Relaxed structures from a DFT study of the reaction P (adatom) + Si (top layer) → P (top layer) + Si (adatom) (incorporation of an adatom) on clean Si(001)-2×1

They can include metastable forms and reference structures, such as a clean host or a free molecule. Learned potentials proposed many of the starting structures, and made any amorphous part.

A slab (H32PSi112, net moment 1 μB), relaxed in r2SCAN+rVV10 with the first 64 atoms held:
145
Lattice="15.3748 0 0 0 15.3748 0 0 0 22.5" pbc="T T F"
H 1.922 0.789 6
H 5.766 0.789 6
H 9.609 0.789 6
H 13.453 0.789 6
H 1.922 3.055 6
H 5.766 3.055 6
H 9.609 3.055 6
H 13.453 3.055 6
H 1.922 4.633 6
H 5.766 4.633 6
H 9.609 4.633 6
H 13.453 4.633 6
H 1.922 6.899 6
H 5.766 6.899 6
H 9.609 6.899 6
H 13.453 6.899 6
H 1.922 8.476 6
H 5.766 8.476 6
H 9.609 8.476 6
H 13.453 8.476 6
H 1.922 10.742 6
H 5.766 10.742 6
H 9.609 10.742 6
H 13.453 10.742 6
H 1.922 12.32 6
H 5.766 12.32 6
H 9.609 12.32 6
H 13.453 12.32 6
H 1.922 14.586 6
H 5.766 14.586 6
H 9.609 14.586 6
H 13.453 14.586 6
Si 1.922 1.922 6.968
Si 5.766 1.922 6.968
Si 9.609 1.922 6.968
Si 13.453 1.922 6.968
Si 1.922 5.766 6.968
Si 5.766 5.766 6.968
Si 9.609 5.766 6.968
Si 13.453 5.766 6.968
Si 1.922 9.609 6.968
Si 5.766 9.609 6.968
Si 9.609 9.609 6.968
Si 13.453 9.609 6.968
Si 1.922 13.453 6.968
Si 5.766 13.453 6.968
Si 9.609 13.453 6.968
Si 13.453 13.453 6.968
Si 0 1.922 8.327
Si 3.844 1.922 8.327
Si 7.687 1.922 8.327
Si 11.531 1.922 8.327
Si 0 5.766 8.327
Si 3.844 5.766 8.327
Si 7.687 5.766 8.327
Si 11.531 5.766 8.327
Si 0 9.609 8.327
Si 3.844 9.609 8.327
Si 7.687 9.609 8.327
Si 11.531 9.609 8.327
Si 0 13.453 8.327
Si 3.844 13.453 8.327
Si 7.687 13.453 8.327
Si 11.531 13.453 8.327
Si 3.859 0.004 9.69
Si 7.62 0.001 9.686
Si 15.333 0.007 9.701
Si 3.885 3.846 9.684
Si 7.689 3.833 9.664
Si 11.593 3.841 9.677
Si 15.352 3.843 9.685
Si 3.852 7.687 9.681
Si 7.646 7.699 9.658
Si 11.546 7.69 9.678
Si 15.312 7.688 9.683
Si 3.898 11.527 9.692
Si 7.657 11.526 9.698
Si 11.591 11.532 9.681
Si 15.37 11.527 9.698
Si 11.551 15.373 9.684
Si 9.642 3.84 10.94
Si 9.581 7.691 10.936
Si 9.637 11.529 10.941
Si 9.579 15.369 10.937
Si 1.916 0.02 10.987
Si 1.933 3.859 10.967
Si 1.889 7.702 10.954
Si 1.96 11.511 10.98
Si 5.808 3.812 11.084
Si 13.47 3.841 11.136
Si 5.765 7.725 11.081
Si 13.415 7.697 11.131
Si 13.476 11.532 11.137
Si 13.427 15.369 11.141
Si 5.773 11.512 11.167
Si 5.73 15.369 11.151
Si 9.607 1.916 12.263
Si 1.916 1.961 12.326
Si 1.788 5.786 12.278
Si 9.597 5.767 12.258
Si 1.934 9.589 12.326
Si 9.602 9.607 12.27
Si 1.933 13.452 12.285
Si 9.605 13.45 12.268
Si 5.877 5.771 12.382
Si 13.439 1.915 12.544
Si 13.411 5.772 12.522
Si 13.445 9.616 12.544
Si 5.775 1.933 12.551
Si 5.734 9.576 12.587
Si 5.755 13.444 12.564
Si 13.453 13.449 12.552
Si 3.831 5.777 13.487
Si 0.083 1.846 13.804
Si 7.797 1.804 13.8
Si 11.416 2.028 13.802
Si 11.404 5.665 13.79
Si 0.015 5.887 13.807
Si 7.786 5.875 13.795
Si 0.079 9.481 13.81
Si 7.783 9.489 13.802
Si 11.42 9.718 13.803
Si 3.735 13.316 13.832
Si 11.421 13.346 13.804
Si 0.112 13.528 13.8
Si 7.788 13.553 13.803
Si 3.77 2.022 13.859
Si 3.707 9.557 13.894
Si 10.53 -0.001 14.537
Si 8.666 3.841 14.523
Si 10.524 7.693 14.533
Si 0.987 11.491 14.539
Si 8.664 11.52 14.537
Si 2.838 15.355 14.573
Si 0.566 3.875 14.858
Si 2.903 4.014 14.853
Si 2.777 7.539 14.852
Si 0.618 15.372 15.205
Si 10.887 3.851 15.251
Si 0.458 7.675 15.311
Si 8.297 7.682 15.268
Si 3.199 11.472 15.253
Si 10.887 11.53 15.257
Si 8.305 15.367 15.266
P 3.976 5.804 15.751

A slab (H32PSi112, net moment 1 μB), relaxed in r2SCAN+rVV10 with the first 64 atoms held:
145
Lattice="15.3748 0 0 0 15.3748 0 0 0 22.5" pbc="T T F"
H 1.922 0.789 6
H 5.766 0.789 6
H 9.609 0.789 6
H 13.453 0.789 6
H 1.922 3.055 6
H 5.766 3.055 6
H 9.609 3.055 6
H 13.453 3.055 6
H 1.922 4.633 6
H 5.766 4.633 6
H 9.609 4.633 6
H 13.453 4.633 6
H 1.922 6.899 6
H 5.766 6.899 6
H 9.609 6.899 6
H 13.453 6.899 6
H 1.922 8.476 6
H 5.766 8.476 6
H 9.609 8.476 6
H 13.453 8.476 6
H 1.922 10.742 6
H 5.766 10.742 6
H 9.609 10.742 6
H 13.453 10.742 6
H 1.922 12.32 6
H 5.766 12.32 6
H 9.609 12.32 6
H 13.453 12.32 6
H 1.922 14.586 6
H 5.766 14.586 6
H 9.609 14.586 6
H 13.453 14.586 6
Si 1.922 1.922 6.968
Si 5.766 1.922 6.968
Si 9.609 1.922 6.968
Si 13.453 1.922 6.968
Si 1.922 5.766 6.968
Si 5.766 5.766 6.968
Si 9.609 5.766 6.968
Si 13.453 5.766 6.968
Si 1.922 9.609 6.968
Si 5.766 9.609 6.968
Si 9.609 9.609 6.968
Si 13.453 9.609 6.968
Si 1.922 13.453 6.968
Si 5.766 13.453 6.968
Si 9.609 13.453 6.968
Si 13.453 13.453 6.968
Si 0 1.922 8.327
Si 3.844 1.922 8.327
Si 7.687 1.922 8.327
Si 11.531 1.922 8.327
Si 0 5.766 8.327
Si 3.844 5.766 8.327
Si 7.687 5.766 8.327
Si 11.531 5.766 8.327
Si 0 9.609 8.327
Si 3.844 9.609 8.327
Si 7.687 9.609 8.327
Si 11.531 9.609 8.327
Si 0 13.453 8.327
Si 3.844 13.453 8.327
Si 7.687 13.453 8.327
Si 11.531 13.453 8.327
Si 3.862 0 9.684
Si 7.626 0.001 9.679
Si 11.552 0.004 9.68
Si 15.315 0.002 9.68
Si 3.906 3.842 9.68
Si 7.672 3.843 9.685
Si 11.595 3.843 9.684
Si 15.356 3.843 9.689
Si 3.858 7.684 9.678
Si 7.634 7.691 9.691
Si 11.542 7.69 9.691
Si 15.317 7.683 9.675
Si 3.907 11.531 9.681
Si 7.67 11.529 9.686
Si 11.582 11.531 9.688
Si 15.358 11.532 9.685
Si 1.893 -0.001 10.94
Si 9.585 0.015 10.93
Si 1.954 3.842 10.941
Si 9.641 3.85 10.943
Si 1.892 7.683 10.937
Si 1.953 11.532 10.94
Si 9.584 7.709 10.975
Si 9.63 11.535 10.959
Si 13.428 0.008 11.136
Si 5.792 3.838 11.136
Si 5.733 7.677 11.127
Si 13.433 7.669 11.127
Si 5.791 11.525 11.14
Si 13.475 11.532 11.136
Si 5.739 15.369 11.137
Si 13.478 3.84 11.15
Si 1.925 1.92 12.267
Si 9.603 1.928 12.272
Si 1.922 5.764 12.268
Si 9.609 5.769 12.274
Si 1.924 9.606 12.261
Si 9.583 9.642 12.328
Si 1.925 13.453 12.269
Si 9.575 13.475 12.252
Si 5.765 1.916 12.544
Si 5.759 5.759 12.538
Si 5.753 9.59 12.531
Si 13.486 9.591 12.515
Si 5.775 13.449 12.546
Si 13.466 13.46 12.538
Si 13.449 1.919 12.563
Si 13.448 5.762 12.561
Si 0.112 1.812 13.807
Si 7.783 1.803 13.809
Si 3.743 2.023 13.801
Si 11.414 2.039 13.817
Si 11.415 5.649 13.819
Si 3.74 5.655 13.801
Si 0.109 5.867 13.806
Si 7.781 5.858 13.792
Si 0.116 9.493 13.798
Si 7.747 9.516 13.815
Si 11.485 9.619 13.788
Si 3.737 9.709 13.792
Si 3.747 13.341 13.799
Si 7.81 13.539 13.793
Si 11.417 13.458 13.759
Si 0.112 13.563 13.807
Si 1.004 3.84 14.537
Si 8.662 3.832 14.535
Si 2.854 7.682 14.535
Si 0.993 11.527 14.531
Si 2.864 15.368 14.539
Si 10.466 0.049 14.559
Si 10.497 7.655 14.563
Si 8.315 11.522 14.9
Si 10.771 11.528 14.934
Si 8.275 7.679 15.232
Si 0.64 -0.001 15.267
Si 3.228 3.839 15.261
Si 10.883 3.843 15.276
Si 0.63 7.683 15.264
Si 3.217 11.524 15.251
Si 8.251 15.358 15.277
P 9.538 11.197 16.691

A slab (H32PSi112, net moment 1 μB), relaxed in r2SCAN+rVV10 with the first 64 atoms held:
145
Lattice="15.3748 0 0 0 15.3748 0 0 0 22.5" pbc="T T F"
H 1.922 0.789 6
H 5.766 0.789 6
H 9.609 0.789 6
H 13.453 0.789 6
H 1.922 3.055 6
H 5.766 3.055 6
H 9.609 3.055 6
H 13.453 3.055 6
H 1.922 4.633 6
H 5.766 4.633 6
H 9.609 4.633 6
H 13.453 4.633 6
H 1.922 6.899 6
H 5.766 6.899 6
H 9.609 6.899 6
H 13.453 6.899 6
H 1.922 8.476 6
H 5.766 8.476 6
H 9.609 8.476 6
H 13.453 8.476 6
H 1.922 10.742 6
H 5.766 10.742 6
H 9.609 10.742 6
H 13.453 10.742 6
H 1.922 12.32 6
H 5.766 12.32 6
H 9.609 12.32 6
H 13.453 12.32 6
H 1.922 14.586 6
H 5.766 14.586 6
H 9.609 14.586 6
H 13.453 14.586 6
Si 1.922 1.922 6.968
Si 5.766 1.922 6.968
Si 9.609 1.922 6.968
Si 13.453 1.922 6.968
Si 1.922 5.766 6.968
Si 5.766 5.766 6.968
Si 9.609 5.766 6.968
Si 13.453 5.766 6.968
Si 1.922 9.609 6.968
Si 5.766 9.609 6.968
Si 9.609 9.609 6.968
Si 13.453 9.609 6.968
Si 1.922 13.453 6.968
Si 5.766 13.453 6.968
Si 9.609 13.453 6.968
Si 13.453 13.453 6.968
Si 0 1.922 8.327
Si 3.844 1.922 8.327
Si 7.687 1.922 8.327
Si 11.531 1.922 8.327
Si 0 5.766 8.327
Si 3.844 5.766 8.327
Si 7.687 5.766 8.327
Si 11.531 5.766 8.327
Si 0 9.609 8.327
Si 3.844 9.609 8.327
Si 7.687 9.609 8.327
Si 11.531 9.609 8.327
Si 0 13.453 8.327
Si 3.844 13.453 8.327
Si 7.687 13.453 8.327
Si 11.531 13.453 8.327
Si 7.677 0.003 9.69
Si 11.585 0.003 9.692
Si 3.859 3.844 9.684
Si 7.638 3.843 9.687
Si 11.548 3.842 9.688
Si 15.31 3.844 9.682
Si 3.903 7.689 9.678
Si 7.669 7.691 9.679
Si 11.593 7.688 9.682
Si 15.355 7.687 9.686
Si 3.861 11.531 9.686
Si 7.625 11.531 9.682
Si 11.548 11.53 9.686
Si 15.311 11.53 9.682
Si 3.901 15.37 9.674
Si 15.359 15.371 9.68
Si 1.89 3.843 10.939
Si 1.951 7.687 10.938
Si 9.634 7.701 10.935
Si 1.891 11.529 10.94
Si 9.578 11.537 10.941
Si 1.951 15.37 10.937
Si 9.636 0.022 10.975
Si 9.588 3.848 10.961
Si 5.743 3.842 11.131
Si 13.427 3.839 11.144
Si 5.79 7.693 11.129
Si 13.478 7.683 11.145
Si 5.74 11.529 11.143
Si 13.427 11.523 11.143
Si 5.786 15.358 11.121
Si 13.485 15.362 11.133
Si 1.921 1.918 12.26
Si 9.635 1.953 12.329
Si 1.921 5.766 12.265
Si 9.641 5.785 12.258
Si 1.927 9.607 12.266
Si 9.614 9.618 12.273
Si 1.926 13.451 12.267
Si 9.609 13.456 12.272
Si 5.733 1.904 12.511
Si 13.465 1.901 12.535
Si 5.751 5.77 12.53
Si 5.769 9.605 12.549
Si 13.459 13.443 12.549
Si 13.443 5.763 12.555
Si 13.454 9.604 12.557
Si 5.771 13.451 12.552
Si 3.73 1.806 13.795
Si 11.469 1.83 13.82
Si 7.73 1.931 13.785
Si 0.11 2.019 13.793
Si 0.103 5.655 13.8
Si 7.791 5.763 13.759
Si 3.736 5.875 13.801
Si 11.405 5.852 13.803
Si 3.743 9.496 13.802
Si 11.427 9.497 13.819
Si 0.114 9.71 13.804
Si 7.795 9.728 13.807
Si 0.112 13.337 13.805
Si 7.797 13.335 13.812
Si 11.43 13.541 13.8
Si 3.743 13.56 13.801
Si 2.856 3.84 14.528
Si 0.999 7.68 14.536
Si 2.868 11.528 14.538
Si 10.529 11.521 14.54
Si 0.997 15.367 14.534
Si 8.729 7.734 14.552
Si 8.711 15.341 14.56
Si 8.441 3.837 14.938
Si 10.898 3.833 14.906
Si 0.633 3.836 15.25
Si 10.929 15.369 15.235
Si 3.223 7.685 15.267
Si 10.937 7.673 15.277
Si 0.646 11.524 15.261
Si 8.303 11.529 15.279
Si 3.221 15.371 15.265
P 9.673 3.513 16.697

A slab (H32PSi112, net moment 1 μB), relaxed in r2SCAN+rVV10 with the first 64 atoms held:
145
Lattice="15.3748 0 0 0 15.3748 0 0 0 22.5" pbc="T T F"
H 1.922 0.789 6
H 5.766 0.789 6
H 9.609 0.789 6
H 13.453 0.789 6
H 1.922 3.055 6
H 5.766 3.055 6
H 9.609 3.055 6
H 13.453 3.055 6
H 1.922 4.633 6
H 5.766 4.633 6
H 9.609 4.633 6
H 13.453 4.633 6
H 1.922 6.899 6
H 5.766 6.899 6
H 9.609 6.899 6
H 13.453 6.899 6
H 1.922 8.476 6
H 5.766 8.476 6
H 9.609 8.476 6
H 13.453 8.476 6
H 1.922 10.742 6
H 5.766 10.742 6
H 9.609 10.742 6
H 13.453 10.742 6
H 1.922 12.32 6
H 5.766 12.32 6
H 9.609 12.32 6
H 13.453 12.32 6
H 1.922 14.586 6
H 5.766 14.586 6
H 9.609 14.586 6
H 13.453 14.586 6
Si 1.922 1.922 6.968
Si 5.766 1.922 6.968
Si 9.609 1.922 6.968
Si 13.453 1.922 6.968
Si 1.922 5.766 6.968
Si 5.766 5.766 6.968
Si 9.609 5.766 6.968
Si 13.453 5.766 6.968
Si 1.922 9.609 6.968
Si 5.766 9.609 6.968
Si 9.609 9.609 6.968
Si 13.453 9.609 6.968
Si 1.922 13.453 6.968
Si 5.766 13.453 6.968
Si 9.609 13.453 6.968
Si 13.453 13.453 6.968
Si 0 1.922 8.327
Si 3.844 1.922 8.327
Si 7.687 1.922 8.327
Si 11.531 1.922 8.327
Si 0 5.766 8.327
Si 3.844 5.766 8.327
Si 7.687 5.766 8.327
Si 11.531 5.766 8.327
Si 0 9.609 8.327
Si 3.844 9.609 8.327
Si 7.687 9.609 8.327
Si 11.531 9.609 8.327
Si 0 13.453 8.327
Si 3.844 13.453 8.327
Si 7.687 13.453 8.327
Si 11.531 13.453 8.327
Si 3.906 -0.001 9.68
Si 7.672 0 9.685
Si 11.595 -0.001 9.684
Si 15.356 0 9.689
Si 3.858 3.841 9.678
Si 7.635 3.848 9.691
Si 11.543 3.846 9.691
Si 15.316 3.839 9.675
Si 3.907 7.687 9.681
Si 7.671 7.686 9.687
Si 11.582 7.687 9.687
Si 15.358 7.689 9.685
Si 3.862 11.531 9.683
Si 7.626 11.532 9.68
Si 11.551 11.535 9.681
Si 15.315 11.533 9.68
Si 9.641 0.007 10.943
Si 1.892 3.84 10.937
Si 1.953 7.688 10.94
Si 1.893 11.53 10.94
Si 9.585 11.545 10.932
Si 1.954 15.373 10.94
Si 9.584 3.865 10.974
Si 9.631 7.692 10.96
Si 5.733 3.834 11.128
Si 13.433 3.825 11.127
Si 5.791 7.682 11.14
Si 13.475 7.688 11.135
Si 5.739 11.525 11.138
Si 13.428 11.539 11.136
Si 5.792 15.369 11.136
Si 13.478 15.372 11.149
Si 1.921 1.92 12.267
Si 9.609 1.925 12.274
Si 1.923 5.762 12.261
Si 9.583 5.797 12.327
Si 1.925 9.609 12.269
Si 9.576 9.63 12.254
Si 1.924 13.451 12.267
Si 9.603 13.46 12.272
Si 5.76 1.915 12.538
Si 5.753 5.746 12.532
Si 13.486 5.748 12.515
Si 5.775 9.606 12.547
Si 13.467 9.616 12.537
Si 5.765 13.447 12.544
Si 13.448 1.918 12.561
Si 13.449 13.45 12.563
Si 3.739 1.811 13.8
Si 11.416 1.805 13.819
Si 0.108 2.023 13.806
Si 7.782 2.015 13.793
Si 0.116 5.649 13.797
Si 7.749 5.673 13.816
Si 11.485 5.775 13.787
Si 3.736 5.865 13.792
Si 3.746 9.498 13.8
Si 11.42 9.614 13.761
Si 0.111 9.719 13.806
Si 7.809 9.693 13.794
Si 0.111 13.344 13.806
Si 7.784 13.337 13.808
Si 3.741 13.554 13.801
Si 11.415 13.571 13.817
Si 2.853 3.838 14.534
Si 0.992 7.683 14.53
Si 2.861 11.524 14.539
Si 1.004 15.371 14.538
Si 8.662 15.364 14.537
Si 10.499 3.811 14.562
Si 10.469 11.58 14.558
Si 8.316 7.678 14.902
Si 10.772 7.684 14.934
Si 8.278 3.837 15.233
Si 10.884 -0.001 15.277
Si 0.629 3.839 15.264
Si 3.216 7.68 15.251
Si 0.637 11.53 15.266
Si 8.254 11.515 15.273
Si 3.228 15.37 15.261
P 9.539 7.361 16.694

A slab (H32PSi112, net moment 1 μB), relaxed in r2SCAN+rVV10 with the first 64 atoms held:
145
Lattice="15.3748 0 0 0 15.3748 0 0 0 22.5" pbc="T T F"
H 1.922 0.789 6
H 5.766 0.789 6
H 9.609 0.789 6
H 13.453 0.789 6
H 1.922 3.055 6
H 5.766 3.055 6
H 9.609 3.055 6
H 13.453 3.055 6
H 1.922 4.633 6
H 5.766 4.633 6
H 9.609 4.633 6
H 13.453 4.633 6
H 1.922 6.899 6
H 5.766 6.899 6
H 9.609 6.899 6
H 13.453 6.899 6
H 1.922 8.476 6
H 5.766 8.476 6
H 9.609 8.476 6
H 13.453 8.476 6
H 1.922 10.742 6
H 5.766 10.742 6
H 9.609 10.742 6
H 13.453 10.742 6
H 1.922 12.32 6
H 5.766 12.32 6
H 9.609 12.32 6
H 13.453 12.32 6
H 1.922 14.586 6
H 5.766 14.586 6
H 9.609 14.586 6
H 13.453 14.586 6
Si 1.922 1.922 6.968
Si 5.766 1.922 6.968
Si 9.609 1.922 6.968
Si 13.453 1.922 6.968
Si 1.922 5.766 6.968
Si 5.766 5.766 6.968
Si 9.609 5.766 6.968
Si 13.453 5.766 6.968
Si 1.922 9.609 6.968
Si 5.766 9.609 6.968
Si 9.609 9.609 6.968
Si 13.453 9.609 6.968
Si 1.922 13.453 6.968
Si 5.766 13.453 6.968
Si 9.609 13.453 6.968
Si 13.453 13.453 6.968
Si 0 1.922 8.327
Si 3.844 1.922 8.327
Si 7.687 1.922 8.327
Si 11.531 1.922 8.327
Si 0 5.766 8.327
Si 3.844 5.766 8.327
Si 7.687 5.766 8.327
Si 11.531 5.766 8.327
Si 0 9.609 8.327
Si 3.844 9.609 8.327
Si 7.687 9.609 8.327
Si 11.531 9.609 8.327
Si 0 13.453 8.327
Si 3.844 13.453 8.327
Si 7.687 13.453 8.327
Si 11.531 13.453 8.327
Si 7.634 0.004 9.691
Si 11.542 0.002 9.69
Si 3.908 3.844 9.682
Si 7.67 3.842 9.687
Si 11.581 3.843 9.687
Si 15.359 3.845 9.684
Si 3.863 7.687 9.685
Si 7.626 7.688 9.681
Si 11.55 7.691 9.68
Si 15.315 7.689 9.679
Si 3.907 11.53 9.681
Si 7.671 11.531 9.685
Si 11.594 11.53 9.683
Si 15.357 11.531 9.688
Si 3.859 15.371 9.679
Si 15.317 15.37 9.675
Si 1.954 3.844 10.94
Si 1.893 7.687 10.938
Si 9.584 7.7 10.934
Si 1.953 11.53 10.94
Si 9.64 11.537 10.942
Si 1.892 15.371 10.937
Si 9.584 0.021 10.974
Si 9.63 3.848 10.96
Si 5.791 3.839 11.142
Si 13.476 3.844 11.133
Si 5.74 7.682 11.142
Si 13.428 7.694 11.132
Si 5.792 11.524 11.14
Si 13.478 11.529 11.146
Si 5.733 15.363 11.131
Si 13.433 15.357 11.124
Si 1.923 1.919 12.26
Si 9.583 1.953 12.327
Si 1.924 5.766 12.267
Si 9.576 5.784 12.257
Si 1.92 9.607 12.266
Si 9.604 9.616 12.272
Si 1.919 13.452 12.268
Si 9.609 13.456 12.274
Si 5.754 1.902 12.534
Si 13.486 1.904 12.513
Si 13.467 5.772 12.533
Si 5.759 13.445 12.543
Si 5.775 5.763 12.551
Si 5.765 9.604 12.551
Si 13.449 9.606 12.556
Si 13.448 13.451 12.556
Si 0.115 1.805 13.796
Si 7.75 1.829 13.817
Si 11.486 1.932 13.786
Si 3.735 2.021 13.793
Si 3.743 5.656 13.799
Si 7.81 5.85 13.8
Si 11.424 5.767 13.76
Si 0.109 5.875 13.803
Si 0.106 9.498 13.804
Si 7.788 9.494 13.814
Si 3.735 9.712 13.801
Si 11.419 9.728 13.812
Si 3.736 13.341 13.803
Si 11.419 13.337 13.815
Si 7.784 13.543 13.797
Si 0.105 13.558 13.804
Si 0.99 3.84 14.529
Si 2.853 7.681 14.537
Si 0.99 11.528 14.537
Si 8.676 11.52 14.539
Si 2.85 15.37 14.535
Si 10.48 7.736 14.555
Si 10.504 15.342 14.56
Si 8.318 3.833 14.905
Si 10.776 3.839 14.938
Si 8.284 15.368 15.233
Si 3.213 3.838 15.25
Si 0.629 7.686 15.266
Si 8.269 7.671 15.276
Si 3.213 11.526 15.26
Si 10.9 11.53 15.278
Si 0.625 15.371 15.266
P 9.543 3.518 16.697

A slab (H32PSi112, net moment 1 μB), relaxed in r2SCAN+rVV10 with the first 64 atoms held:
145
Lattice="15.3748 0 0 0 15.3748 0 0 0 22.5" pbc="T T F"
H 1.922 0.789 6
H 5.766 0.789 6
H 9.609 0.789 6
H 13.453 0.789 6
H 1.922 3.055 6
H 5.766 3.055 6
H 9.609 3.055 6
H 13.453 3.055 6
H 1.922 4.633 6
H 5.766 4.633 6
H 9.609 4.633 6
H 13.453 4.633 6
H 1.922 6.899 6
H 5.766 6.899 6
H 9.609 6.899 6
H 13.453 6.899 6
H 1.922 8.476 6
H 5.766 8.476 6
H 9.609 8.476 6
H 13.453 8.476 6
H 1.922 10.742 6
H 5.766 10.742 6
H 9.609 10.742 6
H 13.453 10.742 6
H 1.922 12.32 6
H 5.766 12.32 6
H 9.609 12.32 6
H 13.453 12.32 6
H 1.922 14.586 6
H 5.766 14.586 6
H 9.609 14.586 6
H 13.453 14.586 6
Si 1.922 1.922 6.968
Si 5.766 1.922 6.968
Si 9.609 1.922 6.968
Si 13.453 1.922 6.968
Si 1.922 5.766 6.968
Si 5.766 5.766 6.968
Si 9.609 5.766 6.968
Si 13.453 5.766 6.968
Si 1.922 9.609 6.968
Si 5.766 9.609 6.968
Si 9.609 9.609 6.968
Si 13.453 9.609 6.968
Si 1.922 13.453 6.968
Si 5.766 13.453 6.968
Si 9.609 13.453 6.968
Si 13.453 13.453 6.968
Si 0 1.922 8.327
Si 3.844 1.922 8.327
Si 7.687 1.922 8.327
Si 11.531 1.922 8.327
Si 0 5.766 8.327
Si 3.844 5.766 8.327
Si 7.687 5.766 8.327
Si 11.531 5.766 8.327
Si 0 9.609 8.327
Si 3.844 9.609 8.327
Si 7.687 9.609 8.327
Si 11.531 9.609 8.327
Si 0 13.453 8.327
Si 3.844 13.453 8.327
Si 7.687 13.453 8.327
Si 11.531 13.453 8.327
Si 3.862 -0.001 9.685
Si 7.647 0.008 9.703
Si 11.543 0.003 9.695
Si 15.304 0.002 9.689
Si 3.906 3.844 9.681
Si 7.665 3.84 9.683
Si 11.578 3.843 9.682
Si 15.373 3.834 9.669
Si 3.852 7.689 9.676
Si 7.629 7.688 9.677
Si 11.557 7.689 9.668
Si 15.331 7.699 9.662
Si 3.903 11.53 9.683
Si 7.677 11.527 9.693
Si 11.586 11.528 9.693
Si 15.34 11.525 9.7
Si 1.954 3.842 10.942
Si 1.891 7.689 10.941
Si 9.593 7.691 10.921
Si 1.947 11.528 10.94
Si 1.89 15.371 10.938
Si 9.599 0.026 10.996
Si 9.622 3.837 10.955
Si 9.639 11.523 10.972
Si 5.741 0 11.142
Si 5.788 3.844 11.141
Si 13.492 3.815 11.095
Si 5.728 7.692 11.116
Si 13.451 7.721 11.092
Si 5.793 11.529 11.142
Si 13.413 0.001 11.159
Si 13.456 11.512 11.176
Si 9.555 5.774 12.231
Si 1.917 1.918 12.265
Si 9.607 1.961 12.343
Si 1.907 5.765 12.267
Si 1.913 9.609 12.271
Si 9.647 9.582 12.277
Si 1.918 13.45 12.266
Si 9.614 13.452 12.288
Si 13.524 5.772 12.4
Si 5.727 5.786 12.526
Si 5.748 9.596 12.539
Si 5.753 1.92 12.551
Si 13.445 1.937 12.567
Si 13.415 9.575 12.6
Si 13.442 13.448 12.57
Si 5.763 13.45 12.551
Si 11.494 5.788 13.55
Si 7.769 5.86 13.729
Si 7.802 9.477 13.745
Si 0.104 1.809 13.8
Si 7.77 1.877 13.812
Si 3.726 2.034 13.804
Si 3.719 5.664 13.799
Si 0.079 5.872 13.793
Si 0.096 9.492 13.811
Si 3.729 9.714 13.807
Si 3.734 13.348 13.801
Si 11.414 13.349 13.831
Si 7.793 13.526 13.804
Si 0.106 13.552 13.804
Si 11.443 2.064 13.89
Si 11.365 9.572 13.892
Si 2.846 0.002 14.537
Si 0.97 3.847 14.527
Si 2.832 7.689 14.537
Si 0.994 11.521 14.538
Si 10.526 0.014 14.575
Si 8.673 11.492 14.569
Si 8.325 3.895 14.878
Si 10.581 7.551 14.95
Si 10.674 4.038 15.015
P 8.26 7.664 15.068
Si 8.305 0.009 15.195
Si 10.881 11.492 15.229
Si 3.195 3.851 15.258
Si 0.605 7.675 15.264
Si 3.22 11.532 15.262
Si 0.622 15.37 15.263
Si 11.883 5.85 15.925
